Relaxed structures: P4/mmm FeNi(001) on Pnma TiSi(110)

6 cells of FeNi(001) on 1 of TiSi(110), with [100] along [001]; the film is strained by −0.2% and −0.7% in the plane and +0.5% along its normal. The learned potential PET-MAD placed the film on the substrate, for up to three pairs of terminations. DFT then relaxed up to 6 Å on each side of the interface, with the rest of the substrate held and the rest of the film rigid, and the same atoms of each slab alone.

The interface (24 Fe, 24 Ni, 16 Si and 16 Ti atoms), relaxed in r2SCAN+rVV10:
80
Lattice="4.9881 0 0 0 7.4433 0 0 0 40.32" pbc="T T F"
Si 4.44 4.837 7.434
Ti 1.946 5.649 7.363
Si 1.782 0.673 7.659
Ti 4.365 7.326 8.312
Ti 0.637 2.788 8.739
Si 3.182 2.088 8.909
Si 0.682 5.229 9.422
Ti 3.116 4.489 9.796
Ti 1.85 7.371 10.241
Si 4.242 6.614 10.704
Si 1.804 2.362 10.938
Ti 4.354 1.622 11.342
Ti 0.635 4.475 11.848
Si 3.214 3.738 12.245
Si 0.722 6.939 12.515
Ti 3.133 6.191 12.932
Ti 1.855 1.627 13.403
Si 4.272 0.873 13.824
Si 1.795 4.116 14.097
Ti 4.369 3.371 14.462
Ti 0.637 6.223 15.026
Si 3.195 5.475 15.473
Si 0.731 1.229 15.666
Ti 3.13 0.498 16.147
Ti 1.832 3.389 16.51
Si 4.312 2.703 16.834
Si 1.789 5.777 17.454
Ti 4.309 5.11 17.874
Ti 0.568 0.502 18.12
Si 3.117 7.367 18.734
Ti 3.029 2.475 18.858
Si 0.564 2.921 18.899
Fe 1.759 6.226 20.391
Fe 4.309 6.349 20.524
Fe 1.778 1.216 20.562
Fe 4.348 1.323 20.586
Fe 4.31 3.938 20.608
Fe 1.805 3.839 20.687
Ni 0.565 0.085 22.328
Ni 3.05 0.085 22.327
Ni 0.56 2.576 22.334
Ni 3.059 2.57 22.305
Ni 0.562 5.107 22.334
Ni 3.049 5.099 22.32
Fe 1.81 1.35 24.101
Fe 4.298 1.341 24.095
Fe 1.809 3.834 24.093
Fe 4.3 3.828 24.088
Fe 1.811 6.314 24.119
Fe 4.298 6.31 24.116
Ni 0.56 0.108 25.875
Ni 3.054 0.108 25.875
Ni 0.56 2.59 25.875
Ni 3.054 2.59 25.875
Ni 0.56 5.071 25.875
Ni 3.054 5.071 25.875
Fe 1.807 1.349 27.651
Fe 4.301 1.349 27.651
Fe 1.807 3.83 27.651
Fe 4.301 3.83 27.651
Fe 1.807 6.311 27.651
Fe 4.301 6.311 27.651
Ni 0.56 0.108 29.427
Ni 3.054 0.108 29.427
Ni 0.56 2.59 29.427
Ni 3.054 2.59 29.427
Ni 0.56 5.071 29.427
Ni 3.054 5.071 29.427
Fe 1.807 1.349 31.203
Fe 4.301 1.349 31.203
Fe 1.807 3.83 31.203
Fe 4.301 3.83 31.203
Fe 1.807 6.311 31.203
Fe 4.301 6.311 31.203
Ni 0.56 0.108 32.979
Ni 3.054 0.108 32.979
Ni 0.56 2.59 32.979
Ni 3.054 2.59 32.979
Ni 0.56 5.071 32.979
Ni 3.054 5.071 32.979

The strained slab of P4/mmm FeNi(001) alone (24 Fe and 24 Ni atoms), relaxed in r2SCAN+rVV10:
48
Lattice="4.9881 0 0 0 7.4433 0 0 0 25.6" pbc="T T F"
Fe 1.802 1.373 6.606
Fe 4.296 1.373 6.606
Fe 1.802 3.854 6.606
Fe 4.296 3.854 6.606
Fe 1.802 6.335 6.606
Fe 4.296 6.335 6.606
Ni 0.554 0.132 8.359
Ni 3.049 0.132 8.359
Ni 0.554 2.614 8.359
Ni 3.049 2.614 8.359
Ni 0.554 5.095 8.359
Ni 3.049 5.095 8.359
Fe 1.802 1.373 10.14
Fe 4.296 1.373 10.14
Fe 1.802 3.854 10.14
Fe 4.296 3.854 10.14
Fe 1.802 6.335 10.14
Fe 4.296 6.335 10.14
Ni 0.554 0.132 11.912
Ni 3.049 0.132 11.912
Ni 0.554 2.614 11.912
Ni 3.049 2.614 11.912
Ni 0.554 5.095 11.912
Ni 3.049 5.095 11.912
Fe 1.802 1.373 13.688
Fe 4.296 1.373 13.688
Fe 1.802 3.854 13.688
Fe 4.296 3.854 13.688
Fe 1.802 6.335 13.688
Fe 4.296 6.335 13.688
Ni 0.554 0.132 15.464
Ni 3.049 0.132 15.464
Ni 0.554 2.614 15.464
Ni 3.049 2.614 15.464
Ni 0.554 5.095 15.464
Ni 3.049 5.095 15.464
Fe 1.802 1.373 17.24
Fe 4.296 1.373 17.24
Fe 1.802 3.854 17.24
Fe 4.296 3.854 17.24
Fe 1.802 6.335 17.24
Fe 4.296 6.335 17.24
Ni 0.554 0.132 19.016
Ni 3.049 0.132 19.016
Ni 0.554 2.614 19.016
Ni 3.049 2.614 19.016
Ni 0.554 5.095 19.016
Ni 3.049 5.095 19.016

The interface (24 Fe, 24 Ni, 16 Si and 16 Ti atoms), relaxed in r2SCAN+rVV10:
80
Lattice="4.9881 0 0 0 7.4433 0 0 0 40.32" pbc="T T F"
Si 1.836 0.611 7.074
Ti 4.349 0.014 7.691
Ti 0.602 2.746 8.192
Si 3.133 2.145 8.274
Si 0.633 5.261 8.545
Ti 3.092 4.509 9.203
Ti 1.853 7.362 9.602
Si 4.268 6.593 10.021
Si 1.816 2.371 10.326
Ti 4.36 1.622 10.7
Ti 0.645 4.509 11.141
Si 3.232 3.751 11.607
Si 0.725 6.955 11.874
Ti 3.129 6.202 12.294
Ti 1.855 1.627 12.746
Si 4.266 0.879 13.163
Si 1.772 4.101 13.442
Ti 4.349 3.353 13.859
Ti 0.635 6.247 14.312
Si 3.194 5.507 14.7
Si 0.779 1.259 15.06
Ti 3.202 0.519 15.565
Ti 1.917 3.415 15.968
Si 4.4 2.684 16.312
Si 1.831 5.924 16.563
Ti 4.368 5.189 16.835
Ti 0.667 0.469 17.543
Si 3.222 7.162 18.417
Ti 3.543 2.38 18.579
Ti 1.53 4.949 18.805
Si 1.109 2.454 19.014
Si 3.997 4.874 19.261
Fe 2.354 1.026 20.59
Fe 4.851 1.102 20.659
Fe 2.591 3.527 20.8
Fe 2.626 6.108 20.778
Fe 0.104 3.563 20.869
Fe 0.155 6.14 20.853
Ni 1.288 2.311 22.541
Ni 3.766 2.307 22.528
Ni 1.356 4.831 22.543
Ni 3.828 4.825 22.545
Ni 1.298 7.336 22.536
Ni 3.771 7.331 22.53
Fe 0.052 1.099 24.323
Fe 2.544 1.103 24.335
Fe 0.062 3.576 24.295
Fe 2.555 3.578 24.307
Fe 0.064 6.069 24.305
Fe 2.557 6.071 24.315
Ni 1.306 2.342 26.087
Ni 3.8 2.342 26.087
Ni 1.306 4.823 26.087
Ni 3.8 4.823 26.087
Ni 1.306 7.304 26.087
Ni 3.8 7.304 26.087
Fe 0.059 1.102 27.863
Fe 2.553 1.102 27.863
Fe 0.059 3.583 27.863
Fe 2.553 3.583 27.863
Fe 0.059 6.064 27.863
Fe 2.553 6.064 27.863
Ni 1.306 2.342 29.638
Ni 3.8 2.342 29.638
Ni 1.306 4.823 29.638
Ni 3.8 4.823 29.638
Ni 1.306 7.304 29.638
Ni 3.8 7.304 29.638
Fe 0.059 1.102 31.414
Fe 2.553 1.102 31.414
Fe 0.059 3.583 31.414
Fe 2.553 3.583 31.414
Fe 0.059 6.064 31.414
Fe 2.553 6.064 31.414
Ni 1.306 2.342 33.19
Ni 3.8 2.342 33.19
Ni 1.306 4.823 33.19
Ni 3.8 4.823 33.19
Ni 1.306 7.304 33.19
Ni 3.8 7.304 33.19

The interface (24 Fe, 24 Ni, 16 Si and 16 Ti atoms), relaxed in r2SCAN+rVV10:
80
Lattice="4.9881 0 0 0 7.4433 0 0 0 40.32" pbc="T T F"
Ti 1.946 5.649 7.438
Si 4.44 4.837 7.51
Si 1.782 0.673 7.734
Ti 4.365 7.326 8.388
Ti 0.637 2.788 8.815
Si 3.182 2.088 8.985
Si 0.682 5.229 9.498
Ti 3.116 4.489 9.872
Ti 1.85 7.371 10.316
Si 4.242 6.614 10.779
Si 1.804 2.362 11.013
Ti 4.354 1.622 11.417
Ti 0.635 4.475 11.924
Si 3.214 3.738 12.32
Si 0.722 6.939 12.59
Ti 3.133 6.191 13.008
Ti 1.855 1.627 13.478
Si 4.267 0.867 13.901
Si 1.795 4.114 14.171
Ti 4.371 3.368 14.526
Ti 0.632 6.209 15.113
Si 3.188 5.466 15.553
Si 0.734 1.213 15.736
Ti 3.125 0.477 16.239
Ti 1.829 3.378 16.575
Si 4.31 2.688 16.89
Si 1.79 5.743 17.571
Ti 4.304 5.077 17.947
Ti 0.54 0.458 18.174
Ti 3.007 2.467 18.884
Si 3.09 7.357 18.851
Si 0.534 2.86 18.982
Ni 1.737 6.235 20.304
Ni 4.322 6.295 20.404
Ni 1.737 1.257 20.462
Ni 4.317 1.301 20.483
Ni 1.797 3.877 20.53
Ni 4.266 3.926 20.479
Fe 3.024 0.078 22.208
Fe 0.537 2.579 22.242
Fe 3.034 2.583 22.223
Fe 3.037 5.098 22.238
Fe 0.538 0.058 22.265
Fe 0.531 5.094 22.274
Ni 1.785 1.337 24.003
Ni 4.274 1.339 24.001
Ni 1.784 3.821 24.004
Ni 4.275 3.822 24.01
Ni 1.788 6.305 24.022
Ni 4.271 6.305 24.027
Fe 0.535 0.099 25.779
Fe 3.029 0.099 25.779
Fe 0.535 2.58 25.779
Fe 3.029 2.58 25.779
Fe 0.535 5.062 25.779
Fe 3.029 5.062 25.779
Ni 1.782 1.34 27.555
Ni 4.276 1.34 27.555
Ni 1.782 3.821 27.555
Ni 4.276 3.821 27.555
Ni 1.782 6.302 27.555
Ni 4.276 6.302 27.555
Fe 0.535 0.099 29.331
Fe 3.029 0.099 29.331
Fe 0.535 2.58 29.331
Fe 3.029 2.58 29.331
Fe 0.535 5.062 29.331
Fe 3.029 5.062 29.331
Ni 1.782 1.34 31.107
Ni 4.276 1.34 31.107
Ni 1.782 3.821 31.107
Ni 4.276 3.821 31.107
Ni 1.782 6.302 31.107
Ni 4.276 6.302 31.107
Fe 0.535 0.099 32.883
Fe 3.029 0.099 32.883
Fe 0.535 2.58 32.883
Fe 3.029 2.58 32.883
Fe 0.535 5.062 32.883
Fe 3.029 5.062 32.883

The strained slab of P4/mmm FeNi(001) alone (24 Fe and 24 Ni atoms), relaxed in r2SCAN+rVV10:
48
Lattice="4.9881 0 0 0 7.4433 0 0 0 25.6" pbc="T T F"
Ni 1.772 1.332 6.659
Ni 4.266 1.332 6.659
Ni 1.772 3.813 6.659
Ni 4.266 3.813 6.659
Ni 1.772 6.294 6.659
Ni 4.266 6.294 6.659
Fe 0.525 0.092 8.36
Fe 3.019 0.092 8.36
Fe 0.525 2.573 8.36
Fe 3.019 2.573 8.36
Fe 0.525 5.054 8.36
Fe 3.019 5.054 8.36
Ni 1.772 1.332 10.145
Ni 4.266 1.332 10.145
Ni 1.772 3.813 10.145
Ni 4.266 3.813 10.145
Ni 1.772 6.295 10.145
Ni 4.266 6.295 10.145
Fe 0.525 0.092 11.912
Fe 3.019 0.092 11.912
Fe 0.525 2.573 11.912
Fe 3.019 2.573 11.912
Fe 0.525 5.054 11.912
Fe 3.019 5.054 11.912
Ni 1.772 1.332 13.688
Ni 4.266 1.332 13.688
Ni 1.772 3.813 13.688
Ni 4.266 3.813 13.688
Ni 1.772 6.295 13.688
Ni 4.266 6.295 13.688
Fe 0.525 0.092 15.464
Fe 3.019 0.092 15.464
Fe 0.525 2.573 15.464
Fe 3.019 2.573 15.464
Fe 0.525 5.054 15.464
Fe 3.019 5.054 15.464
Ni 1.772 1.332 17.24
Ni 4.266 1.332 17.24
Ni 1.772 3.813 17.24
Ni 4.266 3.813 17.24
Ni 1.772 6.295 17.24
Ni 4.266 6.295 17.24
Fe 0.525 0.092 19.016
Fe 3.019 0.092 19.016
Fe 0.525 2.573 19.016
Fe 3.019 2.573 19.016
Fe 0.525 5.054 19.016
Fe 3.019 5.054 19.016
